Relaxed surfaces of Cu7Be8Ni2Pb (P4/nmm)

Miller indices refer to the conventional cell with roughly a = 3.8 Å, c = 27.6 Å. A slab's termination, or an adsorbate's site, needn't be the most stable one. Unless it was free, the lattice is the bulk crystal's, which may come from another functional.

A (001) slab (16 Be, 14 Cu, 4 Ni and 2 Pb atoms, net moment 0.1 μB), relaxed in r2SCAN:
36
Lattice="3.709 0 0 0 3.709 0 0 0 40.305" pbc="T T F"
Pb 0.927 0.927 7.223
Cu 2.782 0.927 9.353
Cu 0.927 2.782 9.353
Be 0.927 0.927 10.724
Be 2.782 2.782 10.771
Ni 2.782 0.927 11.992
Ni 0.927 2.782 11.992
Be 0.927 0.927 13.235
Be 2.782 2.782 13.259
Cu 2.782 0.927 14.64
Cu 0.927 2.782 14.64
Be 0.927 0.927 16.036
Be 2.782 2.782 16.044
Cu 2.782 0.927 17.413
Cu 0.927 2.782 17.413
Be 0.927 0.927 18.774
Be 2.782 2.782 18.761
Cu 2.782 0.927 20.152
Cu 0.927 2.782 20.152
Be 0.927 0.927 21.544
Be 2.782 2.782 21.531
Cu 2.782 0.927 22.892
Cu 0.927 2.782 22.892
Be 0.927 0.927 24.261
Be 2.782 2.782 24.269
Cu 2.782 0.927 25.665
Cu 0.927 2.782 25.665
Be 0.927 0.927 27.046
Be 2.782 2.782 27.07
Ni 2.782 0.927 28.313
Ni 0.927 2.782 28.313
Be 0.927 0.927 29.534
Be 2.782 2.782 29.58
Cu 2.782 0.927 30.952
Cu 0.927 2.782 30.952
Pb 2.782 2.782 33.082

A (101) slab (48 Be, 42 Cu, 12 Ni and 6 Pb atoms), relaxed in r2SCAN:
108
Lattice="3.709 0 0 0 28.5572 0 0 0 26.4157" pbc="T T F"
Cu 2.782 17.674 7.305
Be 0.927 19.012 7.394
Be 0.927 21.323 7.632
Ni 2.782 20.148 7.651
Cu 2.782 22.683 7.868
Be 0.927 24.026 8.022
Cu 2.782 25.326 8.187
Be 0.927 26.665 8.383
Cu 2.782 27.993 8.537
Pb 2.782 15.142 8.684
Be 0.927 0.782 8.752
Cu 2.782 2.123 8.922
Cu 0.927 17.242 8.964
Be 0.927 3.43 9.147
Be 2.782 18.65 9.249
Cu 2.782 4.82 9.35
Ni 0.927 19.871 9.434
Be 0.927 6.203 9.54
Be 2.782 21.084 9.562
Cu 0.927 22.437 9.699
Ni 2.782 7.357 9.85
Be 2.782 23.784 9.858
Be 0.927 8.546 9.967
Cu 0.927 25.094 10.066
Cu 2.782 9.884 10.248
Be 2.782 26.416 10.174
Pb 0.927 12.05 10.445
Cu 0.927 27.742 10.425
Be 2.782 0.524 10.523
Cu 0.927 1.832 10.799
Cu 2.782 16.941 10.81
Be 2.782 3.169 10.918
Be 0.927 18.332 10.982
Cu 0.927 4.518 11.17
Ni 2.782 19.58 11.226
Be 2.782 5.875 11.395
Be 0.927 20.856 11.396
Cu 2.782 22.192 11.545
Ni 0.927 7.088 11.646
Be 2.782 8.301 11.787
Be 0.927 23.53 11.757
Cu 2.782 24.857 11.891
Cu 0.927 9.719 12.002
Be 0.927 26.149 12.121
Cu 2.782 27.492 12.234
Pb 2.782 14.471 12.337
Be 0.927 0.243 12.488
Cu 2.782 1.56 12.596
Cu 0.927 16.679 12.608
Be 0.927 2.883 12.841
Be 2.782 18.055 12.822
Cu 2.782 4.227 12.985
Ni 0.927 19.308 12.985
Be 0.927 5.564 13.222
Be 2.782 20.584 13.194
Ni 2.782 6.841 13.431
Cu 0.927 21.922 13.431
Be 0.927 8.093 13.594
Be 2.782 23.265 13.575
Cu 2.782 9.469 13.808
Cu 0.927 24.588 13.82
Be 2.782 25.905 13.927
Pb 0.927 11.677 14.078
Cu 0.927 27.214 14.181
Be 2.782 -0.001 14.295
Cu 2.782 16.429 14.414
Cu 0.927 1.291 14.525
Be 0.927 17.848 14.628
Be 2.782 2.619 14.659
Ni 2.782 19.061 14.769
Cu 0.927 3.956 14.871
Be 2.782 5.292 15.02
Be 0.927 20.273 15.021
Ni 0.927 6.568 15.189
Cu 2.782 21.63 15.246
Be 2.782 7.816 15.433
Be 0.927 22.98 15.498
Cu 0.927 9.207 15.606
Cu 2.782 24.316 15.617
Be 0.927 25.624 15.892
Pb 2.782 14.099 15.971
Cu 2.782 26.963 15.991
Cu 0.927 16.265 16.168
Be 0.927 28.29 16.241
Cu 2.782 1.054 16.35
Be 2.782 17.602 16.449
Be 0.927 2.364 16.558
Ni 0.927 18.792 16.566
Cu 2.782 3.712 16.716
Be 0.927 5.065 16.854
Be 2.782 19.945 16.875
Ni 2.782 6.277 16.981
Cu 0.927 21.329 17.066
Be 0.927 7.499 17.167
Be 2.782 22.719 17.269
Cu 2.782 8.907 17.452
Cu 0.927 24.026 17.494
Pb 0.927 11.006 17.732
Be 2.782 25.367 17.664
Cu 0.927 26.713 17.879
Be 2.782 28.041 18.033
Cu 0.927 0.823 18.229
Be 2.782 2.123 18.393
Cu 0.927 3.466 18.548
Be 2.782 4.825 18.784
Ni 0.927 6 18.765
Be 2.782 7.137 19.022
Cu 0.927 8.475 19.11

A (111) slab (64 Be, 56 Cu, 16 Ni and 8 Pb atoms, net moment 1.3 μB), relaxed in r2SCAN with the first 56 atoms held:
144
Lattice="5.2453 0 0 2.6227 28.4365 0 0 0 25.4213" pbc="T T F"
Pb 5.245 12.283 10.704
Cu 3.934 27.711 10.816
Cu 6.557 27.711 10.816
Pb 2.623 14.703 10.928
Cu 1.311 2 11.069
Cu 3.934 2 11.069
Cu 1.311 4.753 11.324
Cu 3.934 4.753 11.324
Be 2.623 18.236 11.256
Be 5.245 18.238 11.256
Be 2.623 20.72 11.486
Be 5.245 20.724 11.486
Ni 1.311 7.392 11.568
Ni 3.934 7.392 11.568
Be 2.623 23.502 11.743
Be 5.245 23.501 11.743
Cu 1.311 10.014 11.811
Cu 3.934 10.014 11.811
Be 2.623 26.216 11.995
Be 5.245 26.216 11.995
Be 2.623 0.527 12.249
Be 5.245 0.528 12.249
Cu 3.934 16.729 12.433
Cu 6.557 16.729 12.433
Be 2.623 3.242 12.501
Be 5.245 3.242 12.501
Ni 3.934 19.351 12.676
Ni 6.557 19.351 12.676
Be 2.623 6.023 12.758
Be 5.245 6.019 12.758
Cu 3.934 21.99 12.92
Cu 6.557 21.99 12.92
Be 2.623 8.507 12.988
Be 5.245 8.506 12.988
Cu 3.934 24.743 13.175
Cu 6.557 24.743 13.175
Pb 2.623 12.041 13.316
Cu 3.934 27.469 13.428
Cu 6.557 27.469 13.428
Pb 5.245 14.461 13.54
Cu 1.311 1.758 13.68
Cu 3.934 1.758 13.68
Cu 1.311 4.511 13.935
Cu 3.934 4.511 13.935
Be 2.623 17.996 13.867
Be 5.245 17.994 13.867
Be 2.623 20.482 14.098
Be 5.245 20.478 14.097
Ni 1.311 7.15 14.18
Ni 3.934 7.15 14.18
Cu 1.311 9.772 14.422
Cu 3.934 9.772 14.422
Be 2.623 23.26 14.355
Be 5.245 23.26 14.355
Be 2.623 25.974 14.606
Be 5.245 25.974 14.606
Cu 3.94 17.426 7.318
Cu 6.551 17.429 7.318
Ni 3.927 19.944 7.474
Ni 6.564 19.945 7.475
Cu 3.932 22.5 7.683
Cu 6.558 22.5 7.684
Cu 3.934 25.234 7.928
Cu 6.556 25.233 7.928
Cu 3.934 27.966 8.164
Cu 6.557 27.966 8.163
Pb 5.251 15.029 8.287
Cu 1.311 2.251 8.439
Cu 3.935 2.25 8.439
Pb 2.625 12.502 8.495
Cu 1.311 4.996 8.701
Cu 3.934 4.996 8.701
Be 2.624 18.626 8.651
Be 5.245 18.642 8.65
Be 5.244 20.995 8.847
Be 2.624 20.999 8.856
Ni 1.316 7.599 8.965
Ni 3.929 7.599 8.965
Be 2.623 23.755 9.061
Be 5.244 23.752 9.063
Cu 1.333 10.148 9.244
Cu 3.911 10.147 9.243
Be 2.622 26.498 9.308
Be 5.245 26.497 9.307
Be 2.623 0.758 9.565
Be 5.245 0.758 9.565
Be 2.623 3.495 9.824
Be 5.245 3.497 9.825
Cu 3.938 17.007 9.821
Cu 6.554 17.008 9.822
Be 2.622 6.261 10.101
Be 5.245 6.269 10.097
Ni 3.933 19.624 10.113
Ni 6.557 19.624 10.112
Be 2.622 8.671 10.344
Be 5.245 8.682 10.341
Cu 3.934 22.259 10.321
Cu 6.556 22.258 10.321
Cu 3.935 24.993 10.548
Cu 6.556 24.993 10.548
Be 2.623 0.28 14.89
Be 5.245 0.282 14.893
Cu 3.927 16.459 15.005
Cu 6.564 16.459 15.005
Be 2.623 2.973 15.134
Be 5.245 2.972 15.134
Ni 3.932 19.11 15.292
Ni 6.558 19.11 15.292
Be 2.623 5.732 15.362
Be 5.245 5.736 15.355
Be 2.623 8.267 15.571
Be 5.245 8.254 15.56
Cu 3.935 21.761 15.584
Cu 6.555 21.761 15.584
Pb 5.244 11.8 15.916
Pb 2.621 14.2 15.863
Cu 3.934 24.505 15.852
Cu 6.556 24.506 15.851
Cu 3.934 27.207 16.112
Cu 6.556 27.207 16.113
Be 5.245 17.758 16.245
Be 2.623 17.753 16.253
Cu 1.313 1.488 16.384
Cu 3.933 1.488 16.384
Be 2.622 20.269 16.534
Be 5.245 20.27 16.538
Cu 1.31 4.224 16.611
Cu 3.935 4.224 16.612
Ni 1.308 6.878 16.767
Ni 3.938 6.879 16.768
Be 2.622 23.038 16.834
Be 5.245 23.039 16.836
Cu 1.312 9.563 16.947
Cu 3.934 9.563 16.947
Be 2.622 25.743 17.114
Be 5.245 25.741 17.114
Be 2.623 0.021 17.374
Be 5.246 0.022 17.372
Be 5.246 2.744 17.617
Be 2.623 2.753 17.617
Be 2.623 5.538 17.8
Be 5.245 5.537 17.805
Be 2.622 8.069 17.936
Be 5.246 8.076 17.944

A (102) slab (48 Be, 42 Cu, 12 Ni and 6 Pb atoms), relaxed in r2SCAN:
108
Lattice="3.709 0 0 0 29.2709 0 0 0 28.8566" pbc="T T F"
Cu 2.782 17.236 7.289
Be 0.927 18.552 7.55
Ni 2.782 19.633 7.966
Be 0.927 20.797 8.095
Pb 2.782 14.582 8.313
Cu 2.782 22.103 8.516
Be 0.927 23.404 8.833
Cu 0.927 16.59 8.873
Cu 2.782 24.656 9.181
Be 2.782 17.928 9.348
Be 0.927 25.95 9.548
Ni 0.927 19.11 9.695
Cu 2.782 27.238 9.878
Be 2.782 20.286 9.989
Cu 0.927 21.604 10.299
Be 0.927 28.542 10.269
Cu 2.782 0.573 10.612
Be 2.782 22.91 10.639
Cu 2.782 16.036 10.667
Be 0.927 1.841 11.011
Be 0.927 17.381 11.03
Cu 0.927 24.169 11.017
Be 2.782 25.463 11.297
Cu 2.782 3.189 11.398
Ni 2.782 18.576 11.436
Cu 0.927 26.739 11.721
Be 0.927 4.533 11.769
Be 0.927 19.81 11.776
Pb 2.782 13.399 11.859
Be 2.782 28.049 11.991
Cu 2.782 21.111 12.099
Ni 2.782 5.634 12.234
Cu 0.927 0.037 12.439
Cu 0.927 15.507 12.415
Be 0.927 6.784 12.511
Be 0.927 22.397 12.495
Be 2.782 1.341 12.729
Be 2.782 16.831 12.808
Cu 2.782 23.693 12.792
Cu 2.782 8.083 12.96
Ni 0.927 18.056 13.143
Cu 0.927 2.644 13.162
Be 0.927 24.935 13.2
Pb 0.927 10.231 13.467
Be 2.782 19.292 13.518
Cu 2.782 26.248 13.477
Be 2.782 3.957 13.564
Cu 0.927 20.575 13.938
Be 0.927 27.507 13.909
Ni 0.927 5.123 13.981
Cu 2.782 15.006 14.172
Cu 2.782 28.799 14.18
Be 2.782 6.304 14.279
Be 2.782 21.894 14.252
Be 0.927 0.797 14.604
Be 0.927 16.388 14.577
Cu 0.927 7.686 14.684
Cu 0.927 23.163 14.677
Cu 2.782 2.116 14.919
Ni 2.782 17.568 14.875
Be 2.782 24.455 14.948
Be 0.927 3.399 15.339
Be 0.927 18.734 15.292
Pb 2.782 12.46 15.39
Cu 0.927 25.714 15.38
Ni 2.782 4.635 15.713
Cu 2.782 20.047 15.694
Be 2.782 27.027 15.657
Cu 0.927 14.608 15.896
Be 0.927 5.861 16.049
Be 0.927 21.351 16.127
Cu 0.927 28.269 16.064
Be 2.782 15.907 16.346
Be 2.782 0.294 16.361
Cu 2.782 7.184 16.441
Cu 2.782 22.654 16.418
Ni 0.927 17.058 16.622
Cu 0.927 1.58 16.757
Be 0.927 23.913 16.865
Pb 0.927 9.292 16.997
Be 2.782 2.881 17.08
Be 2.782 18.158 17.088
Cu 2.782 25.223 17.136
Ni 0.927 4.115 17.421
Cu 0.927 19.502 17.459
Be 0.927 26.499 17.56
Be 2.782 5.31 17.827
Be 2.782 20.85 17.846
Cu 2.782 27.793 17.84
Cu 0.927 6.655 18.189
Cu 0.927 22.118 18.245
Be 0.927 29.052 18.218
Cu 2.782 1.087 18.558
Be 2.782 23.42 18.588
Be 0.927 2.405 18.868
Cu 0.927 24.724 18.979
Ni 2.782 3.581 19.162
Be 2.782 26.012 19.309
Be 0.927 4.764 19.508
Cu 0.927 27.307 19.676
Cu 2.782 6.101 19.984
Be 2.782 28.558 20.023
Cu 0.927 0.589 20.341
Pb 0.927 8.109 20.544
Be 2.782 1.894 20.762
Ni 0.927 3.058 20.891
Be 2.782 4.139 21.306
Cu 0.927 5.456 21.568

A (101) slab (48 Be, 42 Cu, 12 Ni and 6 Pb atoms), relaxed in r2SCAN:
108
Lattice="3.709 0 0 0 28.5572 0 0 0 26.9759" pbc="T T F"
Pb 2.782 15.189 7.522
Cu 0.927 17.242 7.849
Be 2.782 18.577 7.885
Ni 0.927 19.773 8.11
Be 2.782 20.937 8.067
Cu 0.927 22.321 8.249
Be 2.782 23.685 8.373
Cu 0.927 24.983 8.503
Be 2.782 26.316 8.666
Cu 0.927 27.658 8.79
Be 2.782 0.421 8.973
Cu 0.927 1.77 9.112
Be 2.782 3.066 9.274
Cu 0.927 4.413 9.471
Be 2.782 5.787 9.584
Cu 2.782 16.981 9.58
Be 0.927 18.377 9.744
Ni 0.927 6.929 9.916
Be 2.782 8.084 9.947
Ni 2.782 19.569 9.904
Be 0.927 20.789 9.984
Cu 2.782 22.143 10.089
Cu 0.927 9.409 10.226
Be 0.927 23.492 10.2
Cu 2.782 24.793 10.398
Be 0.927 26.12 10.461
Cu 2.782 27.433 10.69
Be 0.927 0.213 10.767
Cu 2.782 1.519 10.992
Be 0.927 2.833 11.115
Pb 2.782 14.536 11.052
Cu 2.782 4.175 11.296
Cu 0.927 16.702 11.373
Be 0.927 5.52 11.514
Be 2.782 18.082 11.538
Ni 2.782 6.724 11.698
Ni 0.927 19.328 11.705
Be 2.782 20.609 11.824
Be 0.927 7.955 11.852
Cu 2.782 9.392 11.927
Cu 0.927 21.948 11.938
Be 2.782 23.276 12.125
Pb 0.927 11.516 12.206
Cu 0.927 24.605 12.22
Be 2.782 25.898 12.432
Cu 0.927 27.224 12.509
Be 2.782 28.542 12.727
Cu 0.927 1.286 12.82
Be 2.782 2.598 13.016
Cu 0.927 3.936 13.145
Cu 2.782 16.461 13.167
Be 2.782 5.264 13.336
Be 0.927 17.86 13.384
Ni 0.927 6.537 13.505
Ni 2.782 19.13 13.471
Be 2.782 7.807 13.592
Be 0.927 20.403 13.64
Cu 0.927 9.206 13.809
Cu 2.782 21.731 13.831
Be 0.927 23.068 13.959
Cu 2.782 24.381 14.156
Be 0.927 25.682 14.249
Cu 2.782 27 14.467
Be 0.927 28.326 14.543
Cu 2.782 1.061 14.756
Pb 2.782 14.151 14.77
Be 0.927 2.39 14.851
Cu 2.782 3.719 15.038
Cu 0.927 16.275 15.049
Be 2.782 17.712 15.124
Be 0.927 5.058 15.152
Ni 2.782 6.339 15.271
Ni 0.927 18.943 15.278
Be 0.927 7.585 15.438
Be 2.782 20.147 15.462
Cu 2.782 8.965 15.603
Cu 0.927 21.492 15.68
Pb 0.927 11.131 15.924
Be 2.782 22.834 15.861
Cu 0.927 24.148 15.984
Be 2.782 25.454 16.209
Cu 0.927 26.791 16.285
Be 2.782 28.104 16.515
Cu 0.927 0.874 16.577
Cu 2.782 16.258 16.749
Be 2.782 2.175 16.776
Cu 0.927 3.524 16.886
Be 2.782 4.878 16.992
Be 0.927 17.583 17.029
Ni 0.927 6.098 17.072
Ni 2.782 18.738 17.06
Be 2.782 7.29 17.232
Cu 0.927 8.686 17.396
Be 0.927 19.88 17.392
Cu 2.782 21.254 17.505
Be 0.927 22.601 17.702
Cu 2.782 23.897 17.864
Be 0.927 25.246 18.003
Cu 2.782 26.567 18.186
Be 0.927 27.908 18.31
Cu 2.782 0.684 18.473
Be 0.927 1.981 18.603
Cu 2.782 3.346 18.727
Be 0.927 4.73 18.909
Ni 2.782 5.894 18.866
Be 0.927 7.09 19.091
Cu 2.782 8.424 19.127
Pb 0.927 10.478 19.454

A (100) slab (48 Be, 42 Cu, 12 Ni and 6 Pb atoms), relaxed in r2SCAN:
108
Lattice="3.709 0 0 0 28.3153 0 0 0 23.6925" pbc="T T F"
Cu 0.927 0.072 7.136
Be 2.782 19.27 7.111
Be 2.782 21.606 7.054
Cu 0.927 22.992 7.117
Be 2.782 24.366 7.112
Cu 0.927 25.683 7.107
Be 2.782 27.043 7.145
Be 2.782 1.43 7.189
Cu 0.927 2.783 7.199
Cu 0.927 17.927 7.198
Ni 0.927 20.433 7.218
Be 2.782 4.098 7.255
Cu 0.927 5.493 7.293
Be 2.782 6.888 7.293
Be 2.782 9.243 7.406
Pb 2.782 12.736 7.45
Ni 0.927 8.056 7.477
Cu 0.927 10.602 7.539
Pb 0.927 15.537 8.847
Cu 2.782 17.701 8.888
Be 0.927 24.352 8.943
Be 0.927 27.015 8.942
Cu 2.782 0.046 9.04
Be 0.927 1.391 8.982
Be 0.927 19.157 8.994
Ni 2.782 20.391 9.018
Be 0.927 21.618 8.989
Cu 2.782 22.986 8.955
Cu 2.782 25.688 9
Cu 2.782 2.718 9.095
Be 0.927 4.058 9.063
Cu 2.782 5.427 9.133
Be 0.927 6.794 9.203
Ni 2.782 8.024 9.283
Be 0.927 9.235 9.282
Cu 2.782 10.648 9.28
Be 2.782 19.057 10.745
Cu 0.927 17.64 10.763
Ni 0.927 20.339 10.826
Be 2.782 21.629 10.826
Cu 0.927 22.982 10.812
Cu 0.927 25.673 10.833
Cu 0.927 0.016 10.863
Cu 0.927 2.674 10.916
Be 2.782 24.335 10.858
Be 2.782 26.989 10.913
Be 2.782 1.351 10.962
Be 2.782 4.015 10.991
Cu 0.927 5.369 10.981
Be 2.782 6.723 11.043
Pb 2.782 12.867 11.007
Ni 0.927 8.014 11.095
Be 2.782 9.279 11.09
Cu 0.927 10.667 11.118
Cu 2.782 17.648 12.575
Be 0.927 19.036 12.603
Ni 2.782 20.301 12.597
Be 0.927 21.592 12.649
Pb 0.927 15.448 12.686
Cu 2.782 22.946 12.711
Be 0.927 24.301 12.701
Be 0.927 26.964 12.731
Be 0.927 1.326 12.779
Be 0.927 3.981 12.835
Cu 2.782 25.641 12.776
Cu 2.782 28.299 12.83
Cu 2.782 2.642 12.86
Cu 2.782 5.333 12.881
Be 0.927 6.687 12.866
Ni 2.782 7.977 12.866
Be 0.927 9.259 12.948
Cu 2.782 10.675 12.929
Cu 0.927 17.667 14.412
Be 2.782 19.08 14.411
Ni 0.927 20.292 14.409
Be 2.782 21.521 14.49
Cu 0.927 22.889 14.56
Be 2.782 24.257 14.629
Cu 0.927 25.597 14.597
Cu 0.927 2.627 14.693
Be 2.782 3.963 14.75
Cu 0.927 5.329 14.737
Be 2.782 6.698 14.703
Ni 0.927 7.924 14.674
Be 2.782 9.159 14.699
Be 2.782 26.924 14.711
Cu 0.927 28.269 14.653
Be 2.782 1.3 14.751
Cu 0.927 10.615 14.804
Pb 2.782 12.778 14.846
Pb 0.927 15.579 16.243
Cu 2.782 17.713 16.153
Ni 2.782 20.26 16.215
Be 0.927 19.073 16.287
Be 0.927 21.427 16.4
Cu 2.782 22.823 16.399
Be 0.927 24.218 16.438
Be 0.927 1.272 16.548
Ni 2.782 7.882 16.474
Cu 2.782 10.389 16.495
Cu 2.782 25.532 16.493
Be 0.927 26.886 16.503
Cu 2.782 2.633 16.585
Be 0.927 3.95 16.58
Cu 2.782 5.323 16.576
Be 0.927 6.71 16.638
Be 0.927 9.045 16.582
Cu 2.782 28.243 16.557

A (102) slab (48 Be, 42 Cu, 12 Ni and 6 Pb atoms), relaxed in r2SCAN with the first 68 atoms held:
108
Lattice="3.709 0 0 0 29.2709 0 0 0 29.9497" pbc="T T F"
Be 2.782 1.387 11.531
Cu 2.782 23.568 11.59
Be 2.782 16.659 11.697
Cu 0.927 2.738 11.884
Be 0.927 24.881 11.934
Ni 0.927 17.86 12.012
Be 2.782 4.085 12.237
Be 2.782 19.072 12.329
Cu 2.782 26.216 12.284
Ni 0.927 5.302 12.556
Be 0.927 27.551 12.634
Cu 0.927 20.424 12.684
Be 2.782 6.501 12.87
Be 2.782 21.774 13.037
Cu 2.782 28.864 12.978
Cu 2.782 14.842 13.138
Cu 0.927 7.849 13.223
Be 0.927 0.917 13.324
Cu 0.927 23.098 13.384
Be 0.927 16.19 13.492
Cu 2.782 2.268 13.678
Be 2.782 24.411 13.728
Ni 2.782 17.39 13.806
Be 0.927 3.619 14.032
Be 0.927 18.606 14.124
Cu 0.927 25.746 14.078
Ni 2.782 4.832 14.35
Pb 2.782 12.286 14.386
Be 2.782 27.081 14.428
Cu 2.782 19.954 14.477
Be 0.927 6.032 14.665
Be 0.927 21.304 14.831
Cu 0.927 28.394 14.772
Cu 0.927 14.372 14.932
Cu 2.782 7.379 15.017
Be 2.782 0.447 15.118
Cu 2.782 22.628 15.178
Be 2.782 15.719 15.285
Cu 0.927 1.798 15.472
Be 0.927 23.941 15.522
Pb 0.927 9.465 15.564
Ni 0.927 16.92 15.6
Be 2.782 3.145 15.825
Be 2.782 18.132 15.917
Cu 2.782 25.276 15.872
Ni 0.927 4.362 16.144
Be 0.927 26.611 16.221
Cu 0.927 19.484 16.271
Be 2.782 5.561 16.458
Be 2.782 20.834 16.625
Cu 2.782 27.924 16.566
Cu 2.782 13.902 16.726
Cu 0.927 6.909 16.811
Be 0.927 29.248 16.912
Cu 0.927 22.158 16.972
Be 0.927 15.25 17.079
Cu 2.782 1.328 17.266
Be 2.782 23.471 17.316
Ni 2.782 16.45 17.394
Be 0.927 2.679 17.62
Be 0.927 17.666 17.712
Cu 0.927 24.806 17.666
Ni 2.782 3.892 17.938
Be 2.782 26.141 18.016
Cu 2.782 19.014 18.065
Be 0.927 5.092 18.252
Be 0.927 20.364 18.419
Cu 0.927 27.454 18.359
Pb 2.782 14.473 7.247
Cu 0.927 16.428 7.898
Be 2.782 17.73 8.145
Ni 0.927 18.885 8.553
Be 2.782 20.044 8.713
Cu 0.927 21.393 9.118
Be 2.782 22.736 9.475
Cu 2.782 15.879 9.585
Cu 0.927 24.04 9.809
Be 0.927 17.238 9.942
Be 2.782 25.361 10.157
Ni 2.782 18.386 10.282
Cu 0.927 26.688 10.51
Be 0.927 19.591 10.564
Pb 2.782 13.298 10.742
Cu 2.782 20.917 10.896
Be 2.782 28.009 10.857
Cu 0.927 0.078 11.204
Be 0.927 22.265 11.226
Cu 0.927 15.341 11.337
Cu 2.782 6.411 18.613
Cu 2.782 21.673 18.746
Be 2.782 28.758 18.724
Cu 0.927 0.835 19.054
Be 0.927 23.013 19.093
Pb 0.927 8.453 19.208
Be 2.782 2.16 19.386
Cu 2.782 24.334 19.439
Ni 0.927 3.366 19.668
Be 0.927 25.661 19.793
Be 2.782 4.514 20.007
Cu 2.782 26.982 20.141
Cu 0.927 5.872 20.364
Be 0.927 28.286 20.474
Cu 2.782 0.358 20.831
Be 0.927 1.708 21.237
Ni 2.782 2.866 21.397
Be 0.927 4.021 21.805
Cu 2.782 5.324 22.051
Pb 0.927 7.279 22.703

A (110) slab (64 Be, 56 Cu, 16 Ni and 8 Pb atoms), relaxed in r2SCAN with the first 72 atoms held:
144
Lattice="5.2453 0 0 0 28.3153 0 0 0 23.5993" pbc="T T F"
Be 0 1.38 9.833
Be 2.623 1.38 9.833
Be 0 4.106 9.833
Be 2.623 4.106 9.833
Be 0 6.895 9.833
Be 2.623 6.899 9.833
Be 0 9.392 9.833
Be 2.623 9.394 9.833
Pb 2.623 12.942 9.833
Pb 0 15.373 9.833
Be 0 18.921 9.833
Be 2.623 18.923 9.833
Be 0 21.416 9.833
Be 2.623 21.42 9.833
Be 0 24.209 9.833
Be 2.623 24.209 9.833
Be 0 26.936 9.833
Be 2.623 26.935 9.833
Cu 1.311 0 11.144
Cu 3.934 0 11.144
Cu 1.311 2.737 11.144
Cu 3.934 2.737 11.144
Cu 1.311 5.502 11.144
Cu 3.934 5.502 11.144
Ni 1.311 8.153 11.144
Ni 3.934 8.153 11.144
Cu 1.311 10.786 11.144
Cu 3.934 10.786 11.144
Cu 1.311 17.529 11.144
Cu 3.934 17.529 11.144
Ni 1.311 20.163 11.144
Ni 3.934 20.163 11.144
Cu 1.311 22.813 11.144
Cu 3.934 22.813 11.144
Cu 1.311 25.578 11.144
Cu 3.934 25.578 11.144
Be 0 1.38 12.455
Be 2.623 1.38 12.455
Be 0 4.106 12.455
Be 2.623 4.106 12.455
Be 0 6.899 12.455
Be 2.623 6.895 12.455
Be 0 9.394 12.455
Be 2.623 9.392 12.455
Pb 0 12.942 12.455
Pb 2.623 15.373 12.455
Be 0 18.923 12.455
Be 2.623 18.921 12.455
Be 0 21.42 12.455
Be 2.623 21.416 12.455
Be 0 24.209 12.455
Be 2.623 24.209 12.455
Be 0 26.935 12.455
Be 2.623 26.936 12.455
Cu 1.311 0 13.767
Cu 3.934 0 13.767
Cu 1.311 2.737 13.767
Cu 3.934 2.737 13.767
Cu 1.311 5.502 13.767
Cu 3.934 5.502 13.767
Ni 1.311 8.153 13.767
Ni 3.934 8.153 13.767
Cu 1.311 10.786 13.767
Cu 3.934 10.786 13.767
Cu 1.311 17.529 13.767
Cu 3.934 17.529 13.767
Ni 1.311 20.163 13.767
Ni 3.934 20.163 13.767
Cu 1.311 22.813 13.767
Cu 3.934 22.813 13.767
Cu 1.311 25.578 13.767
Cu 3.934 25.578 13.767
Be 0 1.364 7.321
Be 2.623 1.368 7.322
Be 0 4.1 7.345
Be 2.623 4.097 7.344
Be 0 24.219 7.344
Be 2.623 24.216 7.345
Be 0 26.948 7.322
Be 2.623 26.951 7.321
Be 0 6.882 7.384
Be 2.623 6.878 7.383
Be 0 9.407 7.422
Be 2.623 9.398 7.43
Be 0 18.917 7.43
Be 2.623 18.909 7.422
Be 0 21.437 7.383
Be 2.623 21.433 7.384
Pb 0 12.97 7.468
Pb 2.623 15.345 7.468
Cu 1.311 0 8.457
Cu 3.934 0 8.457
Cu 1.311 2.723 8.456
Cu 3.935 2.723 8.456
Cu 1.312 5.485 8.47
Cu 3.933 5.485 8.47
Ni 1.31 8.155 8.513
Ni 3.936 8.155 8.513
Cu 1.306 10.811 8.548
Cu 3.94 10.811 8.548
Cu 1.317 17.504 8.548
Cu 3.928 17.504 8.548
Ni 1.313 20.161 8.513
Ni 3.932 20.161 8.513
Cu 1.31 22.83 8.47
Cu 3.935 22.83 8.47
Cu 1.312 25.592 8.456
Cu 3.933 25.592 8.456
Be 0 1.358 15.148
Be 2.623 1.358 15.148
Be 0 4.107 15.142
Be 2.623 4.109 15.141
Be 0 6.883 15.121
Be 2.623 6.888 15.132
Be 0 9.289 15.104
Be 2.623 9.273 15.109
Pb 2.623 12.874 15.149
Pb 0 15.441 15.149
Be 0 19.043 15.109
Be 2.623 19.027 15.104
Be 0 21.427 15.132
Be 2.623 21.433 15.121
Be 0 24.206 15.141
Be 2.623 24.208 15.142
Be 0 26.958 15.148
Be 2.623 26.957 15.148
Cu 1.317 10.597 16.318
Cu 3.929 10.597 16.318
Cu 1.306 17.718 16.318
Cu 3.939 17.718 16.318
Cu 1.311 0 16.425
Cu 3.934 0 16.425
Cu 1.312 2.74 16.407
Cu 3.934 2.74 16.407
Cu 1.31 5.484 16.407
Cu 3.936 5.484 16.407
Ni 1.301 8.069 16.395
Ni 3.944 8.069 16.395
Ni 1.321 20.247 16.395
Ni 3.924 20.247 16.395
Cu 1.313 22.831 16.407
Cu 3.932 22.831 16.407
Cu 1.311 25.575 16.407
Cu 3.934 25.575 16.407
